Relaxed structures from a DFT study of interstitial H in amorphous In-Ga oxide (In:Ga = 3:1)

They can include metastable forms and reference structures, such as a clean host or a free molecule. Learned potentials proposed many of the starting structures, and made any amorphous part.

A periodic cell (Ga18HIn54O108, charge +1), relaxed in r2SCAN:
181
Lattice="13.3577 0 0 0 13.3577 0 0 0 13.3577" pbc="T T T"
In 4.249 0.643 0.01
In 8.363 6.767 0.019
O 2.231 13.303 0.045
O 8.737 2.281 0.083
In 1.022 8.7 0.122
Ga 11.684 10.361 0.051
O 0.16 10.569 0.25
In 13.309 4.727 0.252
O 11.688 8.557 0.478
O 8.276 8.763 0.496
O 11.601 5.94 0.559
O 6.469 5.995 0.706
O 2.812 10.072 0.689
O 11.714 3.119 0.869
Ga 11.513 13.19 0.881
O 3.534 2.479 1.047
O 10.664 11.537 0.99
In 10.086 4.465 1.076
Ga 4.373 9.181 1.26
O 13.241 0.014 1.374
In 1.337 1.634 1.357
In 1.411 11.838 1.404
O 6.498 3.038 1.561
In 6.529 11.924 1.571
O 1.381 4.5 1.698
O 4.916 13.179 1.747
O 1.185 7.623 1.82
In 2.716 6.112 1.883
In 8.195 1.907 2.042
O 9.366 6.29 1.998
O 4.217 7.593 2.148
O 10.43 0.592 2.204
Ga 8.386 9.048 2.249
O 5.479 10.253 2.189
Ga 4.828 3.072 2.291
In 11.409 7.209 2.258
O 7.777 13.341 2.527
O 9.485 3.375 2.802
O 4.37 4.806 2.775
In 5.889 6.384 2.788
O 8.031 10.762 2.764
O 2.226 0.289 2.868
In 11.434 2.296 2.878
In 9.683 12.081 2.946
O 0.146 2.315 3.122
O 9.87 8.528 3.241
O 0.884 10.78 3.212
O 12.081 5.378 3.411
O 7.139 8.099 3.352
In 1.087 8.694 3.515
In 4.187 0.207 3.656
In 0.58 4.33 3.666
O 11.179 10.99 3.831
O 4.899 2.159 3.919
O 1.924 5.968 3.999
O 12.485 8.078 3.963
In 6.304 10.157 4.118
O 7.436 5.299 4.225
In 8.777 6.88 4.171
Ga 12.898 11.404 4.321
Ga 7.313 0.095 4.381
O 5.811 12.394 4.433
O 7.538 1.94 4.506
O 12.881 13.189 4.524
In 1.265 1.025 4.613
O 2.073 3.138 4.823
In 3.461 4.823 4.779
O 4.361 9.944 4.822
O 10.763 2.295 4.851
O 4.869 6.562 4.877
O 8.822 12.594 4.9
In 8.997 3.51 4.989
In 10.941 9.269 5.008
In 12.307 6.331 5.3
O 1.969 8.646 5.284
Ga 6.06 2.608 5.54
O 10.417 7.232 5.586
O 3.094 13.316 5.569
In 3.902 8.13 5.803
O 7.558 10.141 5.774
In 11.64 0.787 5.901
O 12.769 10.338 5.901
O 4.891 3.99 6.017
O 13.084 4.523 6.035
In 3.898 11.377 6.149
In 6.351 5.651 6.16
O 10.121 4.703 6.357
O 7.814 7.177 6.409
Ga 8.875 11.479 6.368
O 0.341 1.455 6.5
O 7.438 3.772 6.544
O 5.76 1.201 6.688
O 10.06 10.086 6.718
In 1.351 3.293 6.834
O 10.564 12.684 6.897
Ga 7.19 8.858 7.035
In 0.935 9.309 6.951
O 2.448 5.135 7.07
O 13.292 7.312 7.053
O 5.356 8.845 7.198
In 9.498 6.37 7.435
O 2.287 10.832 7.387
In 3.795 0.792 7.469
In 11.653 3.851 7.476
O 5.009 12.299 7.612
O 11.16 1.867 7.713
Ga 1.548 6.558 7.722
O 2.734 7.95 7.706
In 11.607 11.068 7.814
O 2.998 2.585 7.937
O 5.251 6.112 7.941
O 7.959 12.158 7.886
Ga 6.734 0.246 7.993
In 4.183 4.333 8.105
O 13.269 12.444 8.105
O 8.138 1.496 8.273
In 9.769 0.329 8.603
O 0.118 3.137 8.614
In 12.986 1.082 8.674
O 10.31 7.744 8.714
O 7.839 9.048 8.716
Ga 1.51 11.808 8.723
In 7.682 3.479 8.751
O 12.973 9.665 8.761
In 4.558 7.944 8.93
O 5.639 3.271 9.03
O 11.723 5.271 9.107
In 12.307 7.499 9.117
O 2.783 13.113 9.122
O 8.813 5.203 9.184
O 10.057 11.517 9.416
O 0.892 6.516 9.469
Ga 8.374 10.67 9.51
In 4.803 11.717 9.594
O 5.884 0.337 9.699
O 11.43 0.303 9.859
O 4.184 9.776 9.889
In 0.265 4.546 10.086
In 8.887 7.818 10.26
O 6.744 11.13 10.354
O 1.198 11.337 10.519
O 4.156 6.861 10.637
Ga 13.153 10.112 10.673
O 0.38 0.946 10.818
In 5.443 2.232 10.778
In 10.274 4.807 10.79
H 13.12 0.204 10.945
O 7.615 2.832 10.926
O 2.162 4.559 10.892
O 10.467 2.736 10.974
O 12.451 8.424 11.036
O 8.969 0.061 11.111
O 8.851 9.706 11.11
Ga 10.716 12.486 11.08
In 2.27 13.343 11.236
In 2.179 6.659 11.33
In 6.975 12.86 11.511
O 3.507 1.748 11.578
O 10.27 6.784 11.584
O 7.22 7.364 11.593
O 1.892 8.753 11.613
O 11.737 11.017 11.629
O 4.026 12.091 11.601
Ga 9.04 1.847 11.674
O 12.356 4.345 11.694
In 3.496 10.039 11.85
O 5.21 4.096 12.079
In 12.232 2.241 12.188
In 7.079 9.563 12.229
In 5.247 6.438 12.359
O 11.3 0.395 12.522
O 6.103 1.091 12.512
Ga 11.885 7.26 12.453
In 3.052 3.665 12.567
O 0.388 6.649 12.612
O 8.859 4.837 12.747
O 5.078 8.888 12.86
O 0.884 2.778 13.009
In 7.053 3.675 12.987
O 7.069 11.492 13.052
O 3.258 5.854 13.16

A periodic cell (Ga18HIn54O108, charge +1), relaxed in HSE06:
181
Lattice="13.3577 0 0 0 13.3577 0 0 0 13.3577" pbc="T T T"
In 4.257 0.705 0.041
Ga 11.658 10.324 0.017
O 8.707 2.304 0.121
In 8.294 6.746 0.137
In 1.059 8.685 0.054
In 13.31 4.734 0.249
O 0.144 10.512 0.16
O 11.613 8.538 0.474
O 11.608 5.934 0.587
O 8.257 8.738 0.551
O 2.835 10.106 0.638
O 6.41 6.012 0.76
O 11.7 3.128 0.899
Ga 11.57 13.145 0.875
O 10.681 11.521 0.964
O 3.536 2.504 1.055
In 10.098 4.468 1.132
Ga 4.381 9.218 1.259
In 1.436 11.757 1.305
O 13.309 13.288 1.343
In 1.34 1.571 1.351
In 6.543 11.941 1.548
O 6.459 3.068 1.562
O 1.383 4.558 1.675
O 4.947 13.204 1.735
O 1.235 7.685 1.789
In 2.715 6.149 1.877
In 8.139 1.971 2.069
O 9.378 6.275 2.058
O 10.525 0.55 2.205
O 4.202 7.637 2.155
O 5.459 10.303 2.21
Ga 4.801 3.127 2.316
In 11.391 7.21 2.265
Ga 8.359 9.083 2.295
O 7.805 0.024 2.476
O 8.028 10.809 2.744
O 4.321 4.844 2.804
In 5.843 6.437 2.833
O 2.269 0.346 2.863
In 11.432 2.273 2.89
O 9.483 3.357 2.864
In 9.715 12.08 2.912
O 0.145 2.31 3.093
O 0.893 10.755 3.15
O 9.845 8.528 3.259
O 12.103 5.371 3.424
O 7.112 8.165 3.386
In 1.09 8.679 3.513
In 4.212 0.226 3.642
In 0.59 4.332 3.611
O 11.202 10.965 3.775
O 4.92 2.169 3.911
O 12.486 8.068 3.941
O 1.869 6.009 3.992
In 6.272 10.226 4.142
O 7.305 5.413 4.168
In 8.744 6.887 4.171
Ga 7.352 0.09 4.329
Ga 12.913 11.386 4.263
O 5.838 12.436 4.39
O 7.542 1.926 4.543
O 12.943 13.159 4.527
In 1.285 1.051 4.586
O 2.047 3.195 4.803
In 3.41 4.891 4.802
O 8.853 12.582 4.825
O 10.803 2.231 4.868
O 4.795 6.604 4.912
O 4.351 9.998 4.877
In 10.937 9.27 4.981
In 9.055 3.386 5.094
In 12.349 6.333 5.286
O 1.956 8.714 5.291
Ga 6.036 2.618 5.533
O 3.083 13.344 5.54
O 10.441 7.196 5.554
In 3.882 8.186 5.828
O 7.506 10.191 5.809
In 11.741 0.754 5.922
O 12.741 10.324 5.856
O 4.886 4.024 5.968
O 13.077 4.55 6.095
In 6.338 5.681 6.114
In 3.711 11.399 6.14
Ga 8.844 11.528 6.332
O 10.089 4.65 6.438
O 7.844 7.176 6.382
O 0.39 1.458 6.475
O 7.428 3.798 6.515
O 5.71 1.255 6.737
O 10.016 10.106 6.658
In 1.351 3.301 6.825
O 10.566 12.69 6.848
In 0.862 9.299 6.943
Ga 7.212 8.852 7.029
O 2.456 5.143 7.072
O 13.304 7.314 7.065
O 5.392 8.756 7.202
In 9.529 6.395 7.398
O 2.176 10.819 7.417
In 3.738 0.778 7.493
In 11.679 3.833 7.495
O 4.803 12.279 7.621
O 11.215 1.851 7.697
Ga 1.558 6.561 7.732
O 2.761 7.931 7.714
O 7.973 12.42 7.734
In 11.546 11.059 7.77
O 3.025 2.615 7.878
Ga 6.794 0.465 8.016
In 4.223 4.303 8.048
O 5.341 6.038 7.96
O 13.158 12.449 8.08
O 8.203 1.667 8.357
In 9.755 0.344 8.517
O 0.15 3.1 8.628
In 12.996 1.064 8.738
O 10.325 7.706 8.728
O 7.88 8.967 8.715
O 12.871 9.661 8.735
Ga 1.406 11.845 8.714
In 7.657 3.617 8.796
In 4.6 7.84 8.918
O 2.472 13.314 9.045
O 5.649 3.276 9.063
O 11.738 5.222 9.126
In 12.306 7.485 9.16
O 8.793 5.324 9.252
O 10.01 11.504 9.392
O 0.886 6.485 9.471
In 4.985 11.578 9.513
Ga 8.498 10.481 9.617
O 5.917 0.326 9.679
O 11.352 0.329 9.834
O 4.393 9.659 9.903
In 0.283 4.515 10.081
In 8.837 7.603 10.256
O 6.89 11.122 10.312
O 1.122 11.317 10.482
O 4.18 6.762 10.62
Ga 13.041 10.163 10.626
In 5.468 2.224 10.797
In 10.345 4.78 10.798
O 0.353 0.931 10.873
O 7.607 2.884 10.975
O 2.132 4.534 10.953
H 13.132 0.184 11.081
O 10.462 2.746 11.059
O 12.509 8.444 11.058
Ga 10.688 12.546 11.088
In 2.313 0.005 11.179
O 8.965 0.075 11.218
O 8.871 9.491 11.155
In 2.205 6.614 11.328
O 4.003 12.026 11.373
O 10.36 6.723 11.522
In 6.989 12.83 11.496
O 3.531 1.756 11.589
O 2.033 8.673 11.624
O 11.644 11.023 11.605
Ga 9.01 1.873 11.712
O 12.402 4.312 11.702
O 7.208 7.28 11.656
In 3.568 10.006 11.791
O 5.216 4.081 12.111
In 12.24 2.244 12.24
In 7.103 9.492 12.271
In 5.24 6.395 12.364
O 11.374 0.381 12.528
O 6.093 1.036 12.486
Ga 11.89 7.256 12.464
In 3.059 3.664 12.595
O 0.385 6.655 12.611
O 8.853 4.871 12.841
O 5.103 8.896 12.877
In 7.06 3.71 13.011
O 7 11.442 13.021
O 0.877 2.753 13.065
O 3.269 5.844 13.169
O 2.296 13.257 13.351

A periodic cell (Ga18HIn54O108, charge +1), relaxed in r2SCAN:
181
Lattice="13.3577 0 0 0 13.3577 0 0 0 13.3577" pbc="T T T"
Ga 11.709 10.414 0.024
O 2.32 13.346 0.027
In 8.25 6.7 0.096
O 8.717 2.114 0.151
In 13.177 4.567 0.222
In 1.034 8.939 0.214
O 0.158 10.775 0.224
O 11.844 8.591 0.416
O 8.288 8.734 0.488
O 11.607 5.976 0.563
O 2.806 10.182 0.678
O 6.325 6.174 0.789
O 10.7 11.615 0.943
O 3.57 2.516 1.049
Ga 11.569 13.257 0.961
O 11.705 3.192 1.071
O 13.326 0.172 1.197
In 10.097 4.511 1.217
Ga 4.354 9.248 1.239
In 1.474 11.946 1.42
In 1.465 1.748 1.457
In 6.572 11.961 1.539
O 6.503 3.108 1.551
O 1.291 4.473 1.693
O 1.036 7.572 1.687
O 4.997 13.265 1.715
In 2.635 6.096 1.811
O 9.355 6.321 2.033
In 8.148 1.994 2.167
In 11.433 7.252 2.235
O 4.037 7.696 2.163
Ga 8.37 9.089 2.229
O 5.474 10.313 2.167
O 10.515 0.596 2.306
Ga 4.83 3.175 2.28
O 7.812 0.022 2.529
O 8.05 10.81 2.733
O 4.266 4.869 2.77
In 5.756 6.518 2.813
O 2.265 0.282 2.866
In 11.456 2.329 2.973
O 9.466 3.408 2.951
In 9.71 12.101 2.953
O 0.895 10.697 3.127
O 0.187 2.284 3.186
O 9.862 8.557 3.2
O 12.023 5.375 3.424
O 7.102 8.214 3.355
In 1.117 8.551 3.477
In 4.243 0.246 3.623
In 0.528 4.345 3.667
O 11.226 10.983 3.765
O 4.92 2.213 3.88
O 1.812 6.065 3.938
O 12.478 8.076 3.948
O 7.216 5.461 4.118
In 8.71 6.895 4.114
In 6.3 10.209 4.107
Ga 12.955 11.343 4.276
Ga 7.345 0.098 4.386
O 5.831 12.429 4.415
O 7.549 1.949 4.524
O 12.982 13.13 4.531
In 1.323 1.029 4.649
O 2.046 3.206 4.833
In 3.362 4.924 4.781
O 4.35 10.009 4.8
O 10.829 2.242 4.942
O 4.736 6.652 4.869
O 8.867 12.619 4.888
In 10.917 9.281 4.96
In 9.081 3.402 5.133
In 12.274 6.334 5.299
O 1.932 8.702 5.263
O 3.132 0.012 5.536
Ga 6.016 2.679 5.481
O 10.369 7.222 5.527
In 3.851 8.233 5.815
O 7.492 10.255 5.824
O 12.744 10.326 5.882
In 11.775 0.733 5.951
O 4.848 4.061 5.962
O 13.037 4.524 6.05
In 6.273 5.738 6.073
In 3.898 11.428 6.142
O 7.774 7.231 6.336
O 7.408 3.872 6.441
Ga 8.878 11.55 6.388
O 0.412 1.41 6.548
O 10.095 4.687 6.487
O 5.738 1.277 6.644
O 10.026 10.108 6.654
In 1.302 3.311 6.86
In 0.905 9.31 6.947
O 10.6 12.711 6.931
O 2.419 5.178 6.986
O 13.25 7.309 7.027
Ga 7.153 8.896 7.006
O 5.323 8.875 7.196
O 2.263 10.849 7.328
In 9.461 6.466 7.385
In 3.797 0.824 7.459
In 11.671 3.885 7.584
O 5.05 12.342 7.57
O 11.236 1.873 7.734
Ga 1.508 6.565 7.702
O 2.696 7.964 7.705
In 11.603 11.037 7.757
O 8.04 12.42 7.825
O 2.969 2.604 7.908
O 5.268 6.114 7.938
Ga 6.762 0.408 7.952
In 4.114 4.375 8.052
O 13.247 12.409 8.173
O 8.12 1.72 8.252
In 9.75 0.52 8.54
In 7.568 3.717 8.632
O 0.103 3.196 8.653
O 10.304 7.777 8.708
O 7.791 8.936 8.703
O 12.951 9.635 8.734
Ga 1.53 11.798 8.715
In 13.011 1.06 8.782
O 5.562 3.252 8.893
In 4.548 7.932 8.919
In 12.277 7.463 9.139
O 2.853 13.058 9.08
O 8.718 5.411 9.2
O 11.671 5.25 9.26
O 10.032 11.323 9.327
O 0.864 6.495 9.427
In 4.864 11.716 9.537
Ga 8.403 10.463 9.574
O 5.945 0.37 9.675
O 11.315 0.315 9.909
O 4.207 9.779 9.853
In 0.2 4.563 10.239
In 8.808 7.569 10.242
O 6.817 11.138 10.296
O 1.316 11.183 10.491
O 0.619 0.959 10.632
O 4.127 6.867 10.633
Ga 13.176 10.085 10.617
In 5.394 2.255 10.663
O 9.819 2.647 10.743
H 8.387 2.793 10.746
O 7.422 3.149 10.785
O 2.205 4.515 10.786
Ga 10.648 12.251 10.847
In 10.25 4.665 10.883
O 12.493 8.412 11.039
O 8.827 9.493 11.121
In 2.32 13.313 11.202
In 2.145 6.613 11.308
O 9.065 13.206 11.331
O 4.084 12.091 11.546
In 7.008 12.876 11.479
O 3.553 1.748 11.551
O 10.285 6.665 11.573
O 7.163 7.263 11.635
O 11.769 11.008 11.582
O 12.198 3.787 11.666
O 1.891 8.662 11.746
In 3.47 10.046 11.783
Ga 9.676 1.445 12.119
In 12.836 1.822 12.065
O 5.212 4.098 12.102
O 0.178 6.163 12.164
In 5.223 6.363 12.341
In 7.058 9.51 12.251
O 6.167 1.188 12.43
Ga 11.903 7.21 12.402
In 3.077 3.669 12.5
O 11.267 0.653 12.657
O 5.043 8.945 12.846
In 7.077 3.44 12.911
O 8.812 4.754 12.9
O 1.051 2.787 13.04
O 7.017 11.48 13.005
O 3.196 5.824 13.127
In 4.312 0.7 13.331

A periodic cell (Ga18HIn54O108, charge +1), relaxed in HSE06:
181
Lattice="13.3577 0 0 0 13.3577 0 0 0 13.3577" pbc="T T T"
Ga 11.711 10.401 0.005
O 2.356 13.324 0.007
O 8.694 2.099 0.162
In 13.17 4.583 0.222
In 8.2 6.68 0.172
In 1.083 8.948 0.191
O 0.161 10.746 0.195
O 11.799 8.589 0.413
O 8.277 8.709 0.529
O 11.605 5.989 0.586
O 2.819 10.202 0.678
O 6.278 6.198 0.819
O 10.725 11.614 0.927
Ga 11.601 13.244 0.949
O 3.567 2.521 1.059
O 11.7 3.232 1.105
O 0.005 0.128 1.185
Ga 4.364 9.278 1.248
In 10.106 4.537 1.268
In 1.49 11.917 1.384
In 1.471 1.701 1.452
O 6.486 3.109 1.543
In 6.585 11.973 1.526
O 1.288 4.538 1.665
O 1.074 7.625 1.687
O 5.016 13.275 1.707
In 2.642 6.13 1.809
O 9.362 6.33 2.083
In 8.126 2.023 2.169
In 11.413 7.27 2.24
O 4.039 7.723 2.166
O 5.477 10.344 2.185
O 10.578 0.57 2.313
Ga 4.823 3.197 2.288
Ga 8.356 9.107 2.261
O 7.836 0.046 2.499
O 8.056 10.838 2.714
O 4.253 4.883 2.779
In 5.731 6.551 2.837
O 2.288 0.29 2.864
In 9.734 12.099 2.93
In 11.459 2.321 2.973
O 9.458 3.396 2.975
O 0.895 10.706 3.111
O 0.196 2.29 3.154
O 9.846 8.566 3.225
O 12.047 5.375 3.442
O 7.09 8.251 3.383
In 1.1 8.579 3.477
In 4.259 0.253 3.612
In 0.542 4.356 3.616
O 11.234 10.974 3.746
O 4.933 2.212 3.872
O 1.807 6.067 3.932
O 12.471 8.073 3.937
O 7.183 5.517 4.11
In 8.693 6.918 4.139
In 6.285 10.25 4.125
Ga 7.374 0.096 4.35
Ga 12.954 11.35 4.258
O 5.852 12.454 4.384
O 7.553 1.939 4.545
O 13.007 13.127 4.535
In 1.329 1.045 4.628
O 2.019 3.233 4.819
In 3.344 4.937 4.779
O 4.353 10.031 4.842
O 8.878 12.596 4.848
O 10.837 2.222 4.936
O 4.708 6.658 4.885
In 10.923 9.284 4.952
In 9.095 3.367 5.165
In 12.284 6.332 5.297
O 1.927 8.723 5.256
O 3.128 0.02 5.516
Ga 6.015 2.675 5.481
O 10.381 7.212 5.527
In 3.839 8.245 5.816
O 7.47 10.259 5.845
In 11.812 0.736 5.945
O 4.848 4.068 5.926
O 12.736 10.325 5.861
O 13.028 4.553 6.106
In 6.265 5.747 6.06
In 3.795 11.435 6.141
O 7.789 7.218 6.332
O 7.397 3.876 6.428
Ga 8.858 11.557 6.364
O 0.424 1.42 6.517
O 10.076 4.665 6.514
O 10.02 10.127 6.622
O 5.714 1.303 6.677
In 1.292 3.311 6.851
In 0.871 9.296 6.933
O 10.616 12.722 6.899
O 2.416 5.166 7
O 13.258 7.312 7.032
Ga 7.154 8.877 7.007
O 5.335 8.795 7.19
O 2.196 10.84 7.331
In 9.468 6.463 7.382
In 3.776 0.804 7.459
In 11.674 3.884 7.59
O 4.965 12.32 7.558
O 11.254 1.876 7.72
Ga 1.508 6.558 7.706
O 2.703 7.947 7.694
In 11.581 11.046 7.73
O 8.054 12.536 7.74
O 2.977 2.601 7.856
O 5.291 6.066 7.939
Ga 6.782 0.499 7.968
In 4.134 4.34 7.997
O 13.206 12.425 8.171
O 8.141 1.787 8.286
In 9.748 0.538 8.466
In 7.544 3.763 8.644
O 0.109 3.166 8.66
O 10.308 7.731 8.731
O 7.806 8.89 8.699
O 12.893 9.637 8.709
Ga 1.486 11.808 8.715
In 12.987 1.054 8.807
O 5.56 3.271 8.929
In 4.548 7.877 8.909
O 2.779 13.09 9.055
O 8.706 5.425 9.197
In 12.278 7.457 9.155
O 11.688 5.222 9.262
O 9.994 11.3 9.31
O 0.861 6.478 9.429
In 4.907 11.674 9.502
Ga 8.412 10.388 9.597
O 5.945 0.374 9.659
O 4.281 9.733 9.836
O 11.254 0.315 9.883
In 0.216 4.548 10.22
O 6.86 11.171 10.244
In 8.8 7.5 10.263
O 1.276 11.156 10.461
O 4.135 6.84 10.639
Ga 13.119 10.107 10.582
O 0.597 0.916 10.65
In 5.403 2.246 10.674
O 9.822 2.674 10.803
H 8.381 2.818 10.766
O 7.423 3.164 10.803
O 2.18 4.504 10.839
Ga 10.604 12.246 10.815
In 10.307 4.652 10.884
O 12.521 8.417 11.04
O 8.797 9.424 11.138
In 2.346 13.32 11.179
In 2.154 6.59 11.326
O 9.073 13.191 11.408
O 10.327 6.625 11.547
O 4.061 12.047 11.456
In 7.021 12.86 11.469
O 3.562 1.753 11.56
O 11.73 11.013 11.563
O 12.243 3.788 11.667
O 7.169 7.217 11.679
In 3.52 10.014 11.744
O 1.974 8.625 11.769
Ga 9.686 1.445 12.149
In 12.868 1.833 12.074
O 5.22 4.078 12.129
O 0.182 6.184 12.192
In 5.226 6.315 12.337
In 7.073 9.474 12.303
O 6.155 1.152 12.408
Ga 11.909 7.214 12.412
In 3.077 3.666 12.526
O 11.297 0.707 12.683
In 7.094 3.438 12.917
O 5.061 8.982 12.863
O 8.796 4.765 12.989
O 6.987 11.461 12.99
O 1.053 2.776 13.08
O 3.215 5.813 13.136
In 4.317 0.731 13.348

A periodic cell (Ga18HIn54O108, charge +1), relaxed in r2SCAN:
181
Lattice="13.3577 0 0 0 13.3577 0 0 0 13.3577" pbc="T T T"
O 8.795 2.216 0.038
O 2.192 13.327 0.033
In 8.331 6.718 0.073
In 1.007 8.696 0.112
Ga 11.672 10.377 0.057
In 13.286 4.678 0.258
O 0.145 10.567 0.26
O 11.674 8.566 0.471
O 8.261 8.727 0.511
O 11.606 5.944 0.555
O 2.789 10.088 0.697
O 6.436 6.017 0.755
O 11.747 3.118 0.923
Ga 11.491 13.259 0.863
O 3.577 2.454 1.039
O 10.656 11.589 0.96
In 10.128 4.456 1.104
Ga 4.351 9.184 1.247
O 13.22 0.05 1.359
In 1.356 1.653 1.388
In 1.394 11.859 1.383
O 6.566 3.014 1.557
In 6.524 11.917 1.553
O 1.363 4.486 1.72
O 4.89 13.143 1.721
O 1.174 7.613 1.81
In 2.707 6.091 1.873
In 8.273 1.877 2.013
O 9.379 6.272 2.021
O 10.418 0.621 2.229
In 11.418 7.225 2.245
O 4.174 7.609 2.159
O 5.486 10.235 2.172
Ga 4.877 3.06 2.259
Ga 8.369 9.042 2.257
O 7.77 13.337 2.517
O 9.512 3.353 2.843
O 4.388 4.787 2.766
In 5.858 6.407 2.798
O 8.024 10.759 2.766
O 2.22 0.298 2.874
In 11.451 2.31 2.932
In 9.682 12.073 2.919
O 0.153 2.315 3.175
O 9.866 8.534 3.234
O 0.912 10.802 3.205
O 12.086 5.423 3.408
O 7.135 8.091 3.369
In 1.121 8.722 3.482
In 4.188 0.21 3.637
In 0.572 4.34 3.688
O 11.202 11.005 3.791
O 4.921 2.156 3.901
O 12.502 8.132 3.933
O 1.949 5.945 3.999
In 6.275 10.149 4.106
In 8.791 6.872 4.171
O 7.474 5.275 4.259
Ga 12.917 11.402 4.306
Ga 7.319 0.095 4.37
O 5.81 12.398 4.432
O 7.551 1.929 4.549
O 12.905 13.186 4.525
In 1.274 1.026 4.639
In 3.48 4.793 4.76
O 4.335 9.94 4.817
O 2.084 3.103 4.856
O 4.878 6.559 4.873
O 8.839 12.588 4.882
O 10.812 2.341 4.967
In 8.977 3.53 5.01
In 10.938 9.3 4.983
In 12.349 6.412 5.269
O 1.945 8.609 5.278
Ga 6.055 2.605 5.541
O 10.439 7.274 5.581
O 3.075 13.316 5.569
In 3.884 8.116 5.804
O 7.514 10.126 5.775
In 11.667 0.762 5.905
O 12.763 10.349 5.892
O 4.894 3.991 6.023
O 13.127 4.57 5.956
In 6.356 5.649 6.169
In 3.907 11.372 6.16
O 10.107 4.756 6.344
Ga 8.801 11.454 6.328
O 7.811 7.189 6.394
O 0.23 1.483 6.547
O 7.436 3.776 6.575
O 5.701 1.219 6.688
O 10.056 10.149 6.681
In 1.356 3.307 6.84
In 0.923 9.308 6.944
O 10.601 12.77 6.941
Ga 7.151 8.842 7.041
O 2.449 5.143 7.086
O 13.29 7.314 7.064
O 5.321 8.862 7.198
In 11.705 3.98 7.404
In 9.506 6.427 7.424
O 2.291 10.813 7.378
In 3.754 0.788 7.474
O 4.999 12.306 7.626
Ga 1.547 6.563 7.743
O 2.724 7.961 7.712
In 11.607 11.092 7.808
O 7.935 12.213 7.808
O 5.242 6.132 7.933
Ga 6.686 0.27 7.966
O 10.95 2.142 8.049
O 2.987 2.591 7.95
In 4.182 4.344 8.122
O 13.299 12.429 8.08
O 8.1 1.501 8.275
O 0.071 3.193 8.539
In 9.601 0.166 8.644
O 10.297 7.78 8.729
O 7.799 8.973 8.729
Ga 1.523 11.777 8.732
In 13.073 1.047 8.77
In 7.699 3.498 8.766
O 12.953 9.67 8.756
In 4.542 7.963 8.945
H 10.809 2.308 9.019
O 5.651 3.304 9.054
O 11.737 5.31 9.109
In 12.294 7.505 9.145
O 2.769 13.108 9.118
O 8.798 5.278 9.218
O 10.024 11.435 9.406
O 0.89 6.514 9.484
Ga 8.404 10.524 9.593
In 4.802 11.748 9.627
O 5.893 0.328 9.705
O 11.385 0.26 9.741
O 4.183 9.805 9.902
In 0.3 4.518 10.079
In 8.824 7.652 10.258
O 6.783 11.121 10.35
O 1.212 11.307 10.523
O 4.163 6.847 10.636
O 0.478 1.222 10.698
Ga 13.138 10.126 10.664
In 5.455 2.214 10.769
O 10.506 2.697 10.772
In 10.326 4.783 10.786
O 7.664 2.804 10.916
O 2.2 4.548 10.867
O 9.003 0.044 11.044
O 12.472 8.438 11.056
O 8.832 9.544 11.143
Ga 10.8 12.526 11.077
In 2.141 0.079 11.214
In 2.187 6.642 11.339
In 7.021 12.852 11.509
O 3.532 1.746 11.57
Ga 9.134 1.828 11.629
O 10.307 6.739 11.563
O 7.189 7.274 11.633
O 1.918 8.729 11.632
O 11.73 11.023 11.628
O 3.976 12.144 11.612
O 12.375 4.255 11.681
In 3.461 10.086 11.854
In 12.43 2.121 12.016
O 5.252 4.079 12.09
In 5.255 6.354 12.347
In 7.059 9.52 12.258
O 11.245 0.463 12.499
O 6.123 1.074 12.507
Ga 11.889 7.255 12.453
In 3.058 3.633 12.56
O 0.383 6.612 12.602
O 8.876 4.802 12.784
O 5.058 8.931 12.853
O 0.945 2.784 13.037
In 7.099 3.581 12.958
O 7.114 11.477 13.048
O 3.263 5.812 13.16
In 4.237 0.581 13.312
